Relaxed point defects in SrInBi2 (P4/mmm)

Each is one defect in a periodic cell, named by the atoms that it adds and removes. Nearby atoms may have rearranged, and its site needn't be the most stable one. Unless it was free, the lattice is the bulk crystal's, which may come from another functional.

One interstitial H atom (Bi16HIn8Sr8), relaxed in r2SCAN+rVV10 with the lattice free:
33
Lattice="0.0001 -9.8707 -0.0001 -5.0574 -4.9355 9.8819 -20.23 -0.0003 19.7639" pbc="T T T"
Bi -2.522 -4.893 2.477
Bi -2.522 -0.013 2.477
In -2.594 -12.324 5.003
Bi -5.19 -2.453 7.212
Bi -5.027 -7.388 7.473
Sr -10.102 -9.773 9.878
In -7.477 -7.388 9.878
Sr -10.102 -5.004 9.878
In -7.683 -2.453 9.878
Bi -10.071 -12.324 12.308
Bi -10.041 -7.388 12.368
Sr -10.146 -14.719 14.783
Sr -10.146 -9.928 14.783
In -12.625 -7.388 14.773
In -12.709 -2.453 14.754
Sr -15.204 -9.784 14.855
Sr -15.204 -4.993 14.855
Bi -12.637 -14.764 17.279
Bi -15.098 -12.324 17.27
Bi -12.637 -9.884 17.279
Bi -15.129 -7.388 17.331
Sr -20.206 -9.667 19.76
H -19.281 -7.388 19.76
In -17.416 -7.388 19.76
Sr -20.206 -5.11 19.76
In -17.756 -2.453 19.76
Bi -17.724 -9.848 22.215
Bi -17.724 -4.929 22.215
Bi -20.199 -2.453 22.166
Bi -20.362 -7.388 22.427
In -22.74 -7.389 24.748
Bi -22.781 -14.783 27.187
Bi -22.781 -9.865 27.187
